Relaxed point defects in Sn2TaGaO6 (R3)

Each is one defect in a periodic cell, named by the atoms that it adds and removes. Nearby atoms may have rearranged, and its site needn't be the most stable one. Unless it was free, the lattice is the bulk crystal's, which may come from another functional.

One Ta vacancy (Ga7O42Sn14Ta6, net moment 1 μB), relaxed in r2SCAN:
69
Lattice="-2.5626 -7.3975 7.2964 -7.6877 -1.4795 -7.2964 0 0 -21.8892" pbc="T T T"
O -4.212 -1.64 -22.972
O -9.377 -7.311 -22.855
O -6.937 -2.917 -22.672
Ta -2.514 -1.529 -21.994
Ga -5.013 -2.962 -21.732
Sn -7.716 -4.322 -21.236
O -3.293 -2.936 -20.827
O -8.67 -6.016 -20.683
O -5.749 -4.442 -20.7
O -5.723 -1.516 -20.629
Sn -0.025 -0.075 -19.849
Sn -5.333 -3.194 -17.009
Sn -0.634 -1.771 -16.949
Sn -7.812 -7.469 -16.734
O -4.463 -1.567 -16.045
O -4.336 -7.418 -15.729
O -6.782 -5.891 -15.669
O -4.223 -4.548 -15.694
O -7.006 -3.018 -15.7
O -9.452 -7.498 -15.476
O -1.62 -2.89 -15.449
Ga -5.099 -5.976 -14.613
Ta -7.698 -4.513 -14.57
Ga -7.683 -1.531 -14.611
Ta -2.692 -4.261 -14.539
Ga -9.965 -8.813 -14.111
O -5.943 -1.471 -13.577
O -5.756 -7.457 -13.531
O -3.448 -5.896 -13.508
O -8.628 -5.836 -13.452
O -6.049 -4.621 -13.498
O -3.507 -3.138 -13.321
O -0.636 -1.204 -13.08
Sn -7.473 -7.325 -12.283
Sn -5.266 -3.064 -12.265
Sn -2.523 -1.564 -9.59
O -4.184 -7.441 -9.48
O -6.943 -5.993 -8.63
O -4.204 -4.354 -8.551
O -9.402 -7.507 -8.428
O -1.649 -3.112 -8.421
O -6.79 -3.041 -8.419
O -4.378 -1.462 -8.439
Sn -4.973 -6.197 -8.24
Ta -7.636 -7.695 -7.55
Ga -7.677 -4.587 -7.437
Ga -2.537 -4.485 -7.351
Ta -5.118 -2.935 -7.426
O -5.876 -7.337 -6.694
O -3.637 -5.98 -6.53
O -8.355 -6.045 -6.368
O -5.959 -4.517 -6.441
O -3.478 -3.112 -6.303
O -5.857 -1.564 -6.18
O -0.745 -1.505 -6.228
Sn -5.275 -6.074 -5.124
Sn -2.577 -1.571 -5.092
Sn -2.624 -4.489 -2.265
Sn -10.186 -8.76 -2.228
O -1.632 -2.916 -1.198
O -4.252 -7.338 -1.146
O -4.358 -4.463 -1.037
O -6.872 -5.837 -0.75
Ta -5.068 -5.996 -0.001
Ga -7.75 -7.376 0.06
O -0.831 -1.652 1.001
O -6.007 -7.416 1.07
O -3.422 -6.071 1.105
Sn -2.346 -4.51 2.144
